Relaxed structures from a DFT study of H2S adsorbed on GaN(10-10), with one F on each top Ga and one H on each top N

They can include metastable forms and reference structures, such as a clean host or a free molecule. Learned potentials proposed many of the starting structures, and made any amorphous part.

A slab (F12Ga48H14N48S), relaxed in r2SCAN+rVV10 with the first 60 atoms held:
123
Lattice="10.8451 0 0 -4.9375 9.0948 0 0 0 29" pbc="T T F"
F 1.775 0.061 5
F 4.566 1.577 5.001
F 7.358 3.093 5.001
F -0.695 4.609 5
F 2.098 6.124 5
F 4.889 7.641 5
H 8.356 1.256 5.646
H 0.303 2.772 5.646
H 3.095 4.287 5.646
H 5.887 5.803 5.646
H -2.166 7.319 5.646
H 0.626 8.835 5.646
Ga 1.409 0.735 6.594
N 8.537 0.923 6.599
Ga 4.201 2.25 6.594
N 0.484 2.439 6.599
Ga 6.993 3.766 6.594
N 3.276 3.954 6.599
Ga -1.06 5.282 6.594
N 6.068 5.47 6.599
Ga 1.732 6.798 6.594
N -1.985 6.986 6.599
Ga 4.524 8.314 6.594
N 0.807 8.502 6.599
Ga 6.811 0.772 7.478
N 3.098 0.953 7.52
Ga -1.242 2.288 7.478
N 5.89 2.469 7.52
Ga 1.55 3.803 7.478
N -2.163 3.984 7.52
Ga 4.343 5.319 7.478
N 0.629 5.5 7.52
Ga -3.711 6.835 7.478
N 3.421 7.016 7.52
Ga -0.918 8.351 7.478
N -4.632 8.532 7.52
Ga 0 0 9.345
N 7.122 0.199 9.311
Ga 2.792 1.516 9.345
N -0.931 1.714 9.311
Ga 5.585 3.031 9.345
N 1.862 3.23 9.311
Ga -2.469 4.547 9.345
N 4.654 4.746 9.312
Ga 0.324 6.063 9.345
N -3.399 6.262 9.311
Ga 3.116 7.579 9.345
N -0.607 7.777 9.311
Ga 5.423 0 10.237
Ga 8.214 1.516 10.238
Ga 0.162 3.032 10.237
Ga 2.954 4.548 10.237
Ga 5.746 6.063 10.238
Ga -2.307 7.579 10.237
N 1.7 0.198 10.264
N 4.492 1.714 10.264
N 7.284 3.23 10.265
N -0.769 4.745 10.264
N 2.023 6.261 10.264
N 4.816 7.777 10.264
Ga 1.397 0.759 12.096
N 8.518 0.955 12.07
Ga 4.188 2.275 12.095
N 0.466 2.471 12.07
Ga 6.98 3.79 12.096
N 3.258 3.987 12.069
Ga -1.073 5.306 12.096
N 6.05 5.503 12.069
Ga 1.718 6.822 12.095
N -2.003 7.019 12.069
Ga 4.511 8.337 12.095
N 0.789 8.535 12.069
Ga 6.817 0.759 12.987
N 3.098 0.959 13.02
Ga -1.234 2.273 12.988
N 5.888 2.473 13.022
Ga 1.557 3.79 12.988
N -2.164 3.986 13.02
Ga 4.349 5.307 12.987
N 0.627 5.503 13.02
Ga -3.704 6.822 12.986
N 3.417 7.019 13.02
Ga -0.912 8.339 12.988
N -4.634 8.535 13.015
Ga -0.002 0.012 14.849
N 7.123 0.197 14.812
N -0.928 1.708 14.815
N 1.863 3.229 14.814
N 4.656 4.743 14.812
N 7.447 6.255 14.811
N -0.606 7.774 14.812
Ga 2.786 1.534 14.854
Ga 5.576 3.048 14.853
Ga -2.476 4.562 14.851
Ga 0.314 6.079 14.851
Ga 3.104 7.595 14.852
N 1.725 0.168 15.709
Ga 8.226 1.494 15.734
N 4.512 1.684 15.733
Ga 0.173 3.01 15.737
N 7.302 3.199 15.73
Ga 2.965 4.529 15.736
N -0.752 4.714 15.726
Ga 5.758 6.046 15.73
N 2.038 6.23 15.73
Ga -2.3 7.558 15.735
N 4.829 7.744 15.714
Ga 0.495 9.073 15.735
H 1.518 0.431 16.681
H 4.33 2.014 16.687
H 7.124 3.526 16.686
H -0.931 5.045 16.679
H 1.856 6.564 16.683
H 4.698 8.072 16.677
F 3.332 3.869 17.336
F 6.096 5.384 17.342
F -1.929 6.867 17.325
F 0.862 8.401 17.331
F 8.554 0.852 17.354
F 0.502 2.383 17.356
S -4.376 8.535 18.84
H 6.111 7.239 18.875
H 5.205 8.991 18.897

A slab (F12Ga48H14N48S), relaxed in r2SCAN+rVV10 with the first 60 atoms held:
123
Lattice="10.8451 0 0 -4.9375 9.0948 0 0 0 29" pbc="T T F"
F 1.775 0.061 5
F 4.566 1.577 5.001
F 7.358 3.093 5.001
F -0.695 4.609 5
F 2.098 6.124 5
F 4.889 7.641 5
H 8.356 1.256 5.646
H 0.303 2.772 5.646
H 3.095 4.287 5.646
H 5.887 5.803 5.646
H -2.166 7.319 5.646
H 0.626 8.835 5.646
Ga 1.409 0.735 6.594
N 8.537 0.923 6.599
Ga 4.201 2.25 6.594
N 0.484 2.439 6.599
Ga 6.993 3.766 6.594
N 3.276 3.954 6.599
Ga -1.06 5.282 6.594
N 6.068 5.47 6.599
Ga 1.732 6.798 6.594
N -1.985 6.986 6.599
Ga 4.524 8.314 6.594
N 0.807 8.502 6.599
Ga 6.811 0.772 7.478
N 3.098 0.953 7.52
Ga -1.242 2.288 7.478
N 5.89 2.469 7.52
Ga 1.55 3.803 7.478
N -2.163 3.984 7.52
Ga 4.343 5.319 7.478
N 0.629 5.5 7.52
Ga -3.711 6.835 7.478
N 3.421 7.016 7.52
Ga -0.918 8.351 7.478
N -4.632 8.532 7.52
Ga 0 0 9.345
N 7.122 0.199 9.311
Ga 2.792 1.516 9.345
N -0.931 1.714 9.311
Ga 5.585 3.031 9.345
N 1.862 3.23 9.311
Ga -2.469 4.547 9.345
N 4.654 4.746 9.312
Ga 0.324 6.063 9.345
N -3.399 6.262 9.311
Ga 3.116 7.579 9.345
N -0.607 7.777 9.311
Ga 5.423 0 10.237
Ga 8.214 1.516 10.238
Ga 0.162 3.032 10.237
Ga 2.954 4.548 10.237
Ga 5.746 6.063 10.238
Ga -2.307 7.579 10.237
N 1.7 0.198 10.264
N 4.492 1.714 10.264
N 7.284 3.23 10.265
N -0.769 4.745 10.264
N 2.023 6.261 10.264
N 4.816 7.777 10.264
Ga 1.395 0.758 12.095
N 8.518 0.956 12.069
Ga 4.189 2.275 12.096
N 0.466 2.471 12.069
Ga 6.98 3.791 12.096
N 3.258 3.987 12.07
Ga -1.073 5.306 12.096
N 6.05 5.503 12.07
Ga 1.719 6.821 12.096
N -2.003 7.018 12.068
Ga 4.511 8.338 12.095
N 0.79 8.534 12.069
Ga 6.817 0.76 12.988
N 3.096 0.956 13.015
Ga -1.235 2.275 12.986
N 5.89 2.474 13.02
Ga 1.558 3.788 12.988
N -2.164 3.988 13.022
Ga 4.349 5.306 12.988
N 0.628 5.502 13.02
Ga -3.704 6.823 12.987
N 3.419 7.019 13.02
Ga -0.912 8.338 12.985
N 6.21 8.535 13.02
N 7.124 0.195 14.812
Ga 2.79 1.527 14.849
N -0.93 1.713 14.812
N 1.864 3.224 14.815
N 4.655 4.744 14.814
N -3.397 6.259 14.811
N -0.606 7.77 14.81
Ga 10.833 0.016 14.852
Ga 5.578 3.049 14.855
Ga -2.476 4.563 14.853
Ga 0.317 6.078 14.85
Ga 3.106 7.595 14.851
N 1.714 0.165 15.714
Ga 8.224 1.494 15.735
N 4.517 1.683 15.71
Ga 0.174 3.01 15.734
N 7.304 3.2 15.733
Ga 2.965 4.526 15.737
N -0.75 4.715 15.73
Ga 5.758 6.044 15.735
N 2.04 6.23 15.725
Ga -2.295 7.562 15.73
N 4.831 7.746 15.73
Ga 0.493 9.073 15.734
H 1.582 0.492 16.677
H 4.311 1.945 16.682
H 7.122 3.531 16.686
H -0.928 5.041 16.686
H 1.861 6.561 16.678
H 4.649 8.079 16.683
F 8.591 0.824 17.332
F 6.125 5.383 17.335
F -1.956 6.9 17.342
F 0.863 8.381 17.324
F 0.503 2.367 17.353
F 3.293 3.901 17.357
S 3.36 0.952 18.841
H 2.089 1.387 18.909
H -1.915 8.745 18.87

A slab (F12Ga48H14N48S), relaxed in r2SCAN+rVV10 with the first 60 atoms held:
123
Lattice="10.8451 0 0 -4.9375 9.0948 0 0 0 29" pbc="T T F"
F 1.775 0.061 5
F 4.566 1.577 5.001
F 7.358 3.093 5.001
F -0.695 4.609 5
F 2.098 6.124 5
F 4.889 7.641 5
H 8.356 1.256 5.646
H 0.303 2.772 5.646
H 3.095 4.287 5.646
H 5.887 5.803 5.646
H -2.166 7.319 5.646
H 0.626 8.835 5.646
Ga 1.409 0.735 6.594
N 8.537 0.923 6.599
Ga 4.201 2.25 6.594
N 0.484 2.439 6.599
Ga 6.993 3.766 6.594
N 3.276 3.954 6.599
Ga -1.06 5.282 6.594
N 6.068 5.47 6.599
Ga 1.732 6.798 6.594
N -1.985 6.986 6.599
Ga 4.524 8.314 6.594
N 0.807 8.502 6.599
Ga 6.811 0.772 7.478
N 3.098 0.953 7.52
Ga -1.242 2.288 7.478
N 5.89 2.469 7.52
Ga 1.55 3.803 7.478
N -2.163 3.984 7.52
Ga 4.343 5.319 7.478
N 0.629 5.5 7.52
Ga -3.711 6.835 7.478
N 3.421 7.016 7.52
Ga -0.918 8.351 7.478
N -4.632 8.532 7.52
Ga 0 0 9.345
N 7.122 0.199 9.311
Ga 2.792 1.516 9.345
N -0.931 1.714 9.311
Ga 5.585 3.031 9.345
N 1.862 3.23 9.311
Ga -2.469 4.547 9.345
N 4.654 4.746 9.312
Ga 0.324 6.063 9.345
N -3.399 6.262 9.311
Ga 3.116 7.579 9.345
N -0.607 7.777 9.311
Ga 5.423 0 10.237
Ga 8.214 1.516 10.238
Ga 0.162 3.032 10.237
Ga 2.954 4.548 10.237
Ga 5.746 6.063 10.238
Ga -2.307 7.579 10.237
N 1.7 0.198 10.264
N 4.492 1.714 10.264
N 7.284 3.23 10.265
N -0.769 4.745 10.264
N 2.023 6.261 10.264
N 4.816 7.777 10.264
Ga 1.396 0.758 12.096
N 8.519 0.955 12.069
Ga 4.187 2.275 12.095
N 0.467 2.471 12.068
Ga 6.979 3.789 12.097
N 3.258 3.988 12.069
Ga -1.072 5.306 12.095
N 6.05 5.503 12.07
Ga 1.719 6.822 12.095
N -2.003 7.019 12.069
Ga 4.512 8.337 12.096
N 0.79 8.535 12.069
Ga 6.817 0.76 12.988
N 3.095 0.956 13.022
Ga -1.234 2.275 12.986
N 5.885 2.472 13.02
Ga 1.557 3.791 12.986
N -2.164 3.987 13.015
Ga 4.349 5.306 12.988
N 0.628 5.505 13.02
Ga -3.702 6.821 12.989
N 3.42 7.019 13.02
Ga -0.911 8.338 12.986
N -4.632 8.534 13.02
N 7.125 0.196 14.812
N -0.926 1.71 14.81
N 1.863 3.227 14.811
Ga 8.368 4.556 14.849
N 4.654 4.744 14.814
N -3.395 6.256 14.815
N -0.606 7.777 14.812
Ga -0.008 0.014 14.851
Ga 2.783 1.531 14.853
Ga 5.573 3.046 14.854
Ga 0.316 6.082 14.851
Ga 3.108 7.596 14.851
N 1.716 0.166 15.73
Ga 8.228 1.498 15.735
N 4.506 1.681 15.733
Ga 0.17 3.013 15.73
N 7.296 3.192 15.709
Ga 2.964 4.527 15.735
N -0.748 4.716 15.714
Ga 5.758 6.042 15.737
N 2.041 6.231 15.73
Ga -2.295 7.557 15.734
N 4.833 7.746 15.725
Ga 0.498 9.075 15.735
H 1.539 0.493 16.686
H 4.328 2.014 16.686
H 7.188 3.508 16.681
H -0.952 5.006 16.677
H 1.861 6.566 16.683
H 4.653 8.077 16.679
F 8.608 0.81 17.324
F 0.54 2.367 17.342
F 3.318 3.859 17.335
F 0.86 8.402 17.332
F 6.105 5.426 17.357
F -1.935 6.93 17.353
S 8.538 3.765 18.84
H -1.032 3.338 18.873
H -1.979 5.067 18.907
